Relaxed point defects in AgInTeS (I212121)

Each is one defect in a periodic cell, named by the atoms that it adds and removes. Nearby atoms may have rearranged, and its site needn't be the most stable one. Unless it was free, the lattice is the bulk crystal's, which may come from another functional.

Ag in place of one In atom (Ag13In11S12Te12, charge -1, atomic moments summing to 0.7 μB), loosely relaxed in r2SCAN+rVV10:
48
Lattice="-3.0086 -9.4774 -5.9744 3.0086 -9.4774 5.9744 -12.0342 0 0" pbc="T T T"
Ag -2.766 -7.797 -4.806
In -12.006 -11.115 -4.534
In -5.952 -11.127 -4.522
Te -10.368 -9.391 -3.122
Te -4.39 -9.383 -3.045
Te -7.7 -6.241 -2.977
Te -7.673 -12.564 -2.904
Te -1.695 -12.631 -2.936
Te -1.615 -6.19 -2.861
In -12.087 -14.278 -1.412
In -6.036 -14.25 -1.426
In -12.105 -8.011 -1.437
In -6.064 -7.849 -1.412
Ag -3.204 -10.973 -1.098
Ag -9.251 -10.949 -1.106
Ag -9.272 -4.713 -1.106
Ag -3.367 -4.657 -1.08
Ag -3.278 -17.269 -1.046
S -1.38 -9.536 -0.057
S -7.518 -15.728 -0.001
S -1.507 -15.715 0.036
S -10.466 -12.92 -0.033
S -4.537 -12.815 0.024
S -7.506 -9.385 0
S -10.546 -6.586 -0.008
S -4.567 -6.538 0.018
S -7.56 -3.089 -0.018
S -1.503 -3.137 0.018
S -4.473 -0.303 -0.016
S -10.557 -0.236 0.034
Ag -5.738 -17.33 0.998
Ag 0.362 -11.008 1.028
Ag -5.809 -4.641 1.037
Ag -5.715 -10.87 1.217
Ag -2.912 -8.031 1.187
Ag 0.103 -4.839 1.2
In -8.93 -14.269 1.445
In -2.967 -14.206 1.43
In -8.976 -7.947 1.435
Te -7.356 -12.511 2.926
Te -1.353 -12.504 2.889
Te -1.509 -6.405 2.925
Te -7.375 -6.238 2.92
Te 1.347 -9.395 3.081
Te -4.534 -9.232 3.091
In -3.1 -11.08 4.524
In -9.102 -11.101 4.574
Ag -6.25 -7.882 4.873

In in place of one S atom (Ag12In13S11Te12, charge +3), loosely relaxed in r2SCAN+rVV10:
48
Lattice="-3.0086 -9.4774 -5.9744 3.0086 -9.4774 5.9744 -12.0342 0 0" pbc="T T T"
Ag -2.603 -7.791 -4.901
In -11.944 -11.185 -4.617
In -5.939 -11.183 -4.483
Te -10.513 -9.292 -3.152
Te -4.386 -9.302 -3.161
Te -7.719 -6.37 -3.078
Te -13.527 -6.152 -2.999
Te -7.716 -12.675 -2.929
Te -1.692 -12.346 -2.81
In -12.718 -14.693 -1.885
Ag -8.765 -10.573 -1.54
Ag -9.353 -4.708 -1.484
In -6.065 -14.317 -1.427
In -6.009 -7.859 -1.446
In -12.205 -7.977 -1.338
Ag -3.547 -10.903 -1.119
Ag -9.402 -17.318 -1.009
Ag -3.072 -4.723 -1.038
S -7.678 -3.212 -0.179
S -7.416 -15.933 -0.064
S -4.466 -0.521 -0.099
S -1.574 -15.918 0.018
S -4.544 -12.909 -0.028
S -1.753 -9.36 -0.035
S -10.543 -6.517 -0.05
S -4.556 -6.44 0.005
S -10.55 -0.323 0.028
S -7.374 -9.323 0.064
S -1.429 -3.192 0.105
In -10.011 -11.886 0.656
Ag -5.62 -17.547 0.869
Ag -5.987 -4.636 1.022
Ag -5.53 -10.911 1.072
In -2.993 -14.307 1.325
Ag 0.357 -4.676 1.295
In -8.918 -7.848 1.351
Ag -0.36 -10.624 1.539
In -3.085 -7.852 1.472
In -7.957 -15.023 2.134
Te -7.52 -12.326 2.657
Te -1.346 -12.756 2.919
Te -1.343 -6.289 2.923
Te -7.402 -6.195 3.004
Te -4.703 -9.352 3.138
Te 1.468 -9.33 3.075
In -3.121 -11.211 4.441
In -9.128 -11.148 4.654
Ag -0.386 -7.959 4.908

In in place of one S atom (Ag12In13S11Te12, charge -1), loosely relaxed in r2SCAN+rVV10:
48
Lattice="-3.0086 -9.4774 -5.9744 3.0086 -9.4774 5.9744 -12.0342 0 0" pbc="T T T"
Ag -8.564 -7.866 -4.859
Ag -2.79 -7.855 -4.858
In -11.971 -11.196 -4.602
In -6.035 -11.206 -4.416
Te -10.414 -9.353 -3.241
Te -1.717 -12.687 -3.114
Te -4.405 -9.419 -3.035
Te -1.576 -6.282 -2.94
Te -7.682 -6.22 -2.829
Te -7.789 -12.488 -2.616
In -12.145 -8.077 -1.464
In -6.1 -14.331 -1.393
In -6.02 -7.876 -1.367
In -12.291 -14.331 -1.31
Ag -3.252 -4.653 -1.312
Ag -3.225 -11.154 -1.213
Ag -9.467 -10.435 -0.885
Ag -9.326 -4.766 -0.863
S -7.377 -15.926 0.022
S -1.697 -15.933 0.015
S -4.523 -12.947 0.013
In -10.6 -12.663 0.029
S -1.682 -9.409 -0.025
S -10.542 -6.791 0.012
S -4.537 -6.399 0.025
S -7.44 -3.171 -0.024
S -1.624 -3.161 0.041
S -4.538 -0.426 0.032
S -10.542 -0.292 0.019
S -7.369 -9.399 0.081
Ag 0.244 -4.778 0.858
Ag 0.413 -10.41 1.014
Ag -5.817 -11.157 1.244
In -8.849 -14.322 1.317
In -2.959 -14.328 1.43
In -3.042 -7.877 1.402
Ag -5.808 -4.622 1.354
In -8.945 -8.058 1.508
Te -1.254 -12.502 2.662
Te -1.378 -6.227 2.866
Te -7.478 -6.267 2.985
Te -7.364 -12.682 3.112
Te -4.648 -9.425 3.07
Te 1.365 -9.29 3.327
In -3.011 -11.203 4.457
In -9.118 -11.185 4.626
Ag -6.267 -7.866 4.884
Ag -0.563 -7.854 4.941

In in place of one S atom (Ag12In13S11Te12, charge +2, atomic moments summing to 0.6 μB), loosely relaxed in r2SCAN+rVV10:
48
Lattice="-3.0086 -9.4774 -5.9744 3.0086 -9.4774 5.9744 -12.0342 0 0" pbc="T T T"
In -11.929 -11.136 -4.608
In -5.923 -11.17 -4.497
Te -4.344 -9.332 -3.163
Te -10.533 -9.232 -3.133
Te -7.642 -6.319 -3.024
Te -1.582 -6.08 -3.031
Te -7.706 -12.636 -2.929
Te -1.656 -12.304 -2.778
In -12.773 -14.741 -1.983
Ag -8.866 -10.606 -1.5
In -5.956 -7.866 -1.456
In -6.083 -14.323 -1.443
In -12.303 -7.898 -1.374
Ag -9.366 -4.707 -1.375
Ag -3.573 -10.898 -1.065
Ag -3.088 -4.717 -1.032
S -7.449 -15.927 -0.164
S -7.665 -3.169 -0.161
S -1.58 -15.913 -0.021
S -4.545 -12.934 -0.029
S -1.742 -9.37 -0.024
S -7.368 -9.337 0.017
S -10.594 -6.532 -0.014
S -4.549 -6.441 0.043
S -4.499 -0.479 -0.046
S -10.555 -0.306 0.027
S -1.418 -3.174 0.083
In -9.928 -12.043 0.73
Ag -5.619 -17.427 0.866
Ag -5.977 -4.611 1.039
Ag 0.403 -17.241 1.066
Ag -5.598 -10.976 1.1
In -2.954 -14.301 1.324
In -8.928 -7.887 1.302
Ag 0.373 -4.631 1.327
Ag -0.26 -10.654 1.471
In -3.066 -7.864 1.481
In -7.849 -15.286 2.236
Te -7.567 -12.409 2.632
Te -1.342 -12.699 2.918
Te -1.33 -6.279 2.919
Te -7.426 -6.207 2.948
Te -4.714 -9.368 3.107
Te 1.474 -9.318 3.081
In -3.112 -11.172 4.452
In -9.082 -11.151 4.606
Ag -0.389 -7.975 4.902
Ag -6.416 -7.843 4.924

In in place of one Te atom (Ag12In13S12Te11, charge +1), relaxed in r2SCAN+rVV10:
48
Lattice="-3.0086 -9.4774 -5.9744 3.0086 -9.4774 5.9744 -12.0342 0 0" pbc="T T T"
In -11.671 -11.038 -4.784
In -5.977 -11.069 -4.593
Te -4.374 -9.405 -3.075
Te -7.82 -12.462 -3.011
In -10.142 -9.414 -3.042
Te -7.845 -6.419 -2.974
Te -13.423 -12.289 -2.897
Te -1.454 -6.486 -2.877
In -12.106 -14.2 -1.422
In -6.216 -14.172 -1.434
In -6.051 -7.936 -1.434
In -11.797 -8.024 -1.182
Ag -3.074 -4.823 -1.209
Ag -3.201 -10.982 -1.089
Ag -9.394 -4.785 -1.132
Ag -9.049 -11.043 -0.916
S -7.503 -3.246 -0.241
S -1.546 -15.734 -0.063
S -4.539 -0.296 -0.126
S -7.556 -15.734 0.005
S -10.511 -12.854 0.04
S -4.576 -12.834 -0.047
S -4.506 -6.543 -0.025
S -1.556 -3.106 -0.027
S -1.499 -9.401 0.057
S -7.541 -9.318 0.059
S -10.564 -0.285 0.064
S -10.583 -6.418 0.298
Ag -5.754 -17.363 0.872
Ag -5.881 -4.735 1.022
Ag 0.192 -17.262 1.052
Ag -5.819 -10.951 1.127
Ag 0.104 -11.067 1.157
In -3.113 -14.346 1.332
Ag 0.224 -4.386 1.303
In -2.944 -7.9 1.435
In -8.998 -14.272 1.491
In -8.978 -7.871 1.568
Te -1.385 -12.78 2.848
Te -7.381 -12.551 2.923
Te -1.444 -6.082 2.911
Te -7.33 -6.212 3.012
Te -4.64 -9.368 3.072
Te 1.323 -9.441 3.061
In -3.049 -11.199 4.379
In -9.079 -11.101 4.568
Ag -0.3 -7.816 4.756
Ag -6.324 -7.9 4.947

In in place of one Te atom (Ag12In13S12Te11, charge +3), loosely relaxed in r2SCAN+rVV10:
48
Lattice="-3.0086 -9.4774 -5.9744 3.0086 -9.4774 5.9744 -12.0342 0 0" pbc="T T T"
Ag -8.683 -7.84 -4.897
In -5.982 -11.089 -4.621
Te -4.376 -9.415 -3.103
Te -7.775 -12.502 -3.01
Te -1.56 -6.489 -3.03
Te -7.752 -6.257 -2.879
Te -1.532 -12.299 -2.666
In -9.449 -9.131 -2.404
In -6.147 -14.228 -1.477
In -5.915 -7.823 -1.461
In -12.068 -14.278 -1.394
In -12.056 -7.924 -1.275
Ag -2.964 -4.819 -1.237
Ag -9.296 -4.54 -1.076
Ag -3.43 -10.846 -0.947
Ag -8.756 -11.406 -0.656
S -10.577 -0.282 -0.161
S -7.669 -9.193 -0.132
S -7.458 -15.789 -0.001
S -1.56 -15.743 -0.038
S -4.598 -12.859 -0.038
S -1.482 -9.452 0.016
S -4.411 -6.506 -0.007
S -7.392 -3.124 -0.013
S -1.5 -3.087 -0.045
S -4.601 -0.24 -0.044
S -10.537 -12.935 0.12
S -10.584 -6.409 0.078
Ag -5.965 -10.929 0.938
In -9.453 -2.198 0.902
Ag 0.127 -17.397 0.96
Ag -5.852 -4.823 1.12
Ag 0.048 -11.152 1.196
In -3.049 -14.268 1.326
Ag 0.344 -4.348 1.254
In -2.881 -7.909 1.441
In -8.92 -14.354 1.454
In -9.085 -7.828 1.527
Te -7.41 -12.516 2.857
Te -4.694 -9.408 2.91
Te -1.35 -6.09 2.853
Te -1.413 -12.745 2.96
Te 1.19 -9.368 2.989
Te -7.364 -6.276 2.984
In -9.217 -11.067 4.395
In -3.099 -11.086 4.406
Ag -0.346 -7.793 4.821
Ag -6.119 -7.903 4.868

In in place of one Te atom (Ag12In13S12Te11, charge -1), loosely relaxed in r2SCAN+rVV10:
48
Lattice="-3.0086 -9.4774 -5.9744 3.0086 -9.4774 5.9744 -12.0342 0 0" pbc="T T T"
In -5.985 -11.154 -4.606
In -11.675 -10.709 -4.53
In -9.319 -9.509 -3.199
Te -4.419 -9.386 -3.13
Te -13.517 -12.446 -3.019
Te -7.734 -6.228 -2.995
Te -7.813 -12.442 -2.896
Te -13.308 -6.686 -2.818
In -12.093 -14.194 -1.453
In -6.107 -7.926 -1.47
In -6.171 -14.229 -1.448
Ag -3.236 -11.084 -1.267
In -11.701 -8.66 -1.292
Ag -2.937 -5.002 -1.289
Ag -9.373 -4.693 -1.023
Ag -9.774 -10.603 -0.64
S -1.516 -15.724 -0.069
S -7.568 -3.144 -0.077
S -7.519 -15.793 -0.029
S -4.583 -12.858 -0.04
S -7.509 -9.38 0.034
S -10.561 -6.633 0.017
S -4.582 -6.516 -0.033
S -1.533 -3.182 -0.032
S -10.514 -12.947 0.076
S -1.713 -9.504 0.069
S -10.662 -0.3 0.06
Ag -5.473 -17.194 0.73
Ag 0.226 -17.208 1.088
Ag -5.862 -4.625 1.087
Ag 0.393 -4.613 1.057
Ag -5.815 -10.978 1.153
Ag 0.081 -11.038 1.211
In -2.99 -14.253 1.33
In -3.046 -7.923 1.408
In -8.936 -7.844 1.448
In -8.984 -14.387 1.496
Te -1.439 -6.124 2.82
Te -1.288 -12.766 2.928
Te -7.426 -12.581 2.92
Te 1.376 -9.379 3.008
Te -7.313 -6.232 2.99
Te -4.673 -9.408 3.129
In -3.08 -11.259 4.456
In -9.13 -11.113 4.56
Ag -0.259 -7.763 4.709
Ag -6.362 -7.931 4.958
S -1.414 -9.819 5.742

In in place of one Te atom (Ag12In13S12Te11, charge +2, atomic moments summing to 0.6 μB), relaxed in r2SCAN+rVV10:
48
Lattice="-3.0086 -9.4774 -5.9744 3.0086 -9.4774 5.9744 -12.0342 0 0" pbc="T T T"
Ag -2.834 -7.802 -4.915
In -11.779 -11.096 -4.726
In -5.972 -11.057 -4.583
Te -4.369 -9.402 -3.066
Te -7.8 -12.485 -3.021
In -10.045 -9.433 -3.015
Te -7.823 -6.413 -2.965
Te -13.491 -12.366 -2.902
Te -1.497 -6.442 -2.899
In -12.082 -14.215 -1.404
In -6.186 -14.179 -1.433
In -6.04 -7.937 -1.428
In -11.885 -7.965 -1.217
Ag -3.069 -4.818 -1.179
Ag -3.209 -10.997 -1.102
Ag -9.306 -4.79 -1.136
Ag -9 -11.098 -0.901
S -7.489 -3.195 -0.189
S -1.539 -15.729 -0.055
S -4.569 -0.259 -0.076
S -7.569 -15.726 -0.008
S -4.57 -12.834 -0.036
S -1.491 -9.412 0.029
S -7.571 -9.314 0.04
S -4.498 -6.545 -0.02
S -1.551 -3.088 -0.029
S -10.523 -0.247 0.048
S -10.529 -12.831 0.054
S -10.569 -6.424 0.235
Ag -5.807 -17.334 0.881
Ag -5.872 -4.738 1.007
Ag -5.862 -10.963 1.092
Ag 0.068 -11.059 1.194
Ag 0.195 -4.448 1.241
In -3.092 -14.335 1.338
In -2.934 -7.908 1.435
In -8.983 -14.246 1.482
In -8.998 -7.872 1.575
Te -1.379 -12.781 2.881
Te -7.362 -12.553 2.942
Te -1.423 -6.109 2.918
Te -4.655 -9.384 3.031
Te -7.336 -6.199 2.976
Te 1.322 -9.44 3.078
In -3.045 -11.162 4.39
In -9.06 -11.094 4.568
Ag -0.281 -7.829 4.775
Ag -6.302 -7.886 4.881

In in place of one Ag atom (Ag11In13S12Te12, charge +2), relaxed in r2SCAN+rVV10:
48
Lattice="-3.0086 -9.4774 -5.9744 3.0086 -9.4774 5.9744 -12.0342 0 0" pbc="T T T"
In -6.029 -11.2 -4.654
In -2.93 -7.882 -4.662
In -11.961 -11.104 -4.489
Te -10.353 -9.357 -3.099
Te -4.49 -9.524 -2.977
Te -1.664 -12.583 -2.906
Te -7.674 -12.523 -2.887
Te -7.698 -6.231 -2.925
Te -1.568 -6.183 -2.897
In -11.999 -14.255 -1.499
In -6.065 -14.268 -1.469
In -12.046 -8.013 -1.385
In -6.126 -7.856 -1.359
Ag -9.311 -10.949 -1.086
Ag -9.295 -4.67 -1.061
Ag -3.345 -4.626 -1.059
Ag -3.172 -11.046 -1.002
S -1.436 -15.801 -0.009
S -7.502 -15.735 -0.015
S -10.532 -12.875 -0.003
S -4.486 -12.937 -0.01
S -7.502 -9.443 -0.01
S -1.521 -9.411 0.016
S -10.513 -6.599 -0.011
S -4.491 -6.562 0.016
S -7.559 -3.081 -0.001
S -1.474 -3.139 -0.032
S -4.53 -0.276 -0.034
S -10.604 -0.14 0.04
Ag -5.723 -17.292 1.032
Ag -5.73 -11.01 1.039
Ag 0.262 -10.957 1.061
Ag 0.29 -4.685 1.051
Ag -5.743 -4.609 1.06
In -8.887 -14.185 1.352
In -8.944 -7.966 1.422
In -2.95 -14.259 1.475
In -2.945 -7.932 1.475
Te -7.35 -12.523 2.94
Te -1.332 -12.536 2.889
Te -7.319 -6.244 2.858
Te -1.32 -6.216 2.904
Te -4.675 -9.415 3.045
Te 1.323 -9.349 3.048
In -9.151 -11.092 4.485
In -3.091 -11.125 4.515
Ag -6.207 -7.819 4.846
Ag -0.303 -7.826 4.894

In in place of one Ag atom (Ag11In13S12Te12, charge +1, atomic moments summing to 0.7 μB), loosely relaxed in r2SCAN+rVV10:
48
Lattice="-3.0086 -9.4774 -5.9744 3.0086 -9.4774 5.9744 -12.0342 0 0" pbc="T T T"
In -5.97 -11.127 -4.573
In -11.864 -11.209 -4.529
Te -10.356 -9.387 -3.094
Te -4.361 -9.403 -3.056
Te -1.645 -12.552 -2.943
Te -7.679 -12.522 -2.899
Te -7.704 -6.232 -2.928
Te -1.623 -6.194 -2.837
In -6.086 -14.257 -1.45
In -12.084 -14.231 -1.45
In -12.061 -7.998 -1.416
In -6.094 -7.892 -1.418
Ag -9.306 -10.963 -1.063
Ag -3.165 -11.012 -1.073
Ag -9.282 -4.7 -1.062
Ag -3.354 -4.639 -1.024
S -7.528 -15.751 -0.022
S -1.621 -15.608 -0.006
S -10.529 -12.891 0.006
S -4.577 -12.811 -0.024
S -7.543 -9.387 -0.014
S -1.489 -9.428 0.017
S -10.542 -6.596 0.012
S -4.49 -6.609 0.015
S -7.458 -3.176 -0.031
S -1.51 -3.125 -0.004
S -10.433 -0.396 -0.028
S -4.508 -0.262 -0.001
Ag -5.751 -17.294 1.039
In 0.208 -17.287 1.008
Ag 0.286 -10.964 1.085
Ag -5.848 -10.947 1.086
Ag -5.696 -4.678 1.085
Ag 0.251 -4.674 1.056
In -8.944 -14.26 1.396
In -3.057 -14.133 1.466
In -2.925 -7.958 1.466
In -8.972 -7.937 1.455
Te -7.354 -12.586 2.913
Te -1.322 -12.537 2.907
Te -7.354 -6.223 2.918
Te -1.341 -6.215 2.914
Te -4.658 -9.41 3.069
Te 1.357 -9.381 3.103
In -9.098 -11.16 4.511
In -3.047 -11.112 4.539
Ag -6.26 -7.859 4.87
Ag -0.274 -7.816 4.907
